Relaxed crystal structures

Ba2Bi2O5 (Pbam), relaxed in r2SCAN:
{"group": "Pbam", "cell": {"a": 6.158, "b": 11.658, "c": 4.546}, "sites": [["Ba", "4g", 0.174, 0.1411, 0], ["Bi", "4h", 0.2956, 0.8881, 0.5], ["O", "2b", 0, 0, 0.5], ["O", "4g", 0.2306, 0.3791, 0], ["O", "4h", 0.1043, 0.7396, 0.5]]}

Bi2Be2O5 (C2/c), relaxed in r2SCAN:
{"group": "C2/c", "cell": {"a": 7.663, "b": 7.418, "c": 7.402, "beta": 89.33}, "sites": [["Bi", "8f", 0.2433, 0.4193, 0.3317], ["Be", "8f", 0.045, 0.2106, 0.0355], ["O", "4a", 0, 0, 0], ["O", "4c", 0.25, 0.25, 0], ["O", "4e", 0, 0.2618, 0.25], ["O", "8f", 0.8957, 0.3278, 0.923]]}

Pb2B2O5 (C2/c), relaxed in r2SCAN:
{"group": "C2/c", "cell": {"a": 9.799, "b": 7.378, "c": 7.399, "beta": 85.9}, "sites": [["Pb", "8f", 0.1633, 0.554, 0.3334], ["B", "8f", -0.011, 0.1715, 0.0676], ["O", "4a", 0, 0, 0], ["O", "4c", 0.25, 0.25, 0], ["O", "4e", 0, 0.2065, 0.25], ["O", "8f", 0.9531, 0.3139, 0.9619]]}

Sr2B2O5 (C2/c), relaxed in r2SCAN:
{"group": "C2/c", "cell": {"a": 7.278, "b": 7.236, "c": 7.301, "beta": 84.95}, "sites": [["Sr", "8f", 0.2297, 0.4757, 0.2874], ["B", "8f", 0.0323, 0.2062, 0.0359], ["O", "4a", 0, 0, 0], ["O", "4c", 0.25, 0.25, 0], ["O", "4e", 0, 0.2275, 0.25], ["O", "8f", 0.9307, 0.3218, 0.9376]]}

Pb2B2O5 (P-1), relaxed in r2SCAN:
{"group": "P-1", "cell": {"a": 3.835, "b": 6.576, "c": 10.964, "alpha": 112.32, "beta": 89.58, "gamma": 88.11}, "sites": [["Pb", "2i", 0.7575, 0.2166, 0.3879], ["Pb", "2i", 0.229, 0.2905, 0.0643], ["B", "2i", 0.6492, 0.604, 0.3215], ["B", "2i", 0.3275, 0.8278, 0.2061], ["O", "2i", 0.2332, 0.657, 0.0956], ["O", "2i", 0.2894, 0.0423, 0.2227], ["O", "2i", 0.7184, 0.4131, 0.214], ["O", "2i", 0.4787, 0.7883, 0.313], ["O", "2i", 0.7298, 0.6111, 0.4435]]}

Pb2Al2O5 (C2/c), relaxed in r2SCAN:
{"group": "C2/c", "cell": {"a": 8.321, "b": 8.299, "c": 8.15, "beta": 87.43}, "sites": [["Pb", "8f", 0.2443, 0.4009, 0.3403], ["Al", "8f", 0.0474, 0.2026, 0.0398], ["O", "4a", 0, 0, 0], ["O", "4c", 0.25, 0.25, 0], ["O", "4e", 0, 0.2459, 0.25], ["O", "8f", 0.9008, 0.3104, 0.9365]]}

Pb2Sc2O5 (Pbam), relaxed in r2SCAN:
{"group": "Pbam", "cell": {"a": 5.843, "b": 11.505, "c": 3.958}, "sites": [["Pb", "4g", 0.265, 0.1155, 0], ["Sc", "4h", 0.2334, 0.8645, 0.5], ["O", "2b", 0, 0, 0.5], ["O", "4g", 0.1729, 0.4106, 0], ["O", "4h", 0.0564, 0.7185, 0.5]]}

Be2Sb2O5 (C2/c), relaxed in r2SCAN:
{"group": "C2/c", "cell": {"a": 7.527, "b": 7.689, "c": 7.339, "beta": 90.81}, "sites": [["Sb", "8f", 0.2407, 0.3946, 0.3383], ["Be", "8f", 0.053, 0.199, 0.0374], ["O", "4a", 0, 0, 0], ["O", "4c", 0.25, 0.25, 0], ["O", "4e", 0, 0.2586, 0.25], ["O", "8f", 0.889, 0.3153, 0.9265]]}
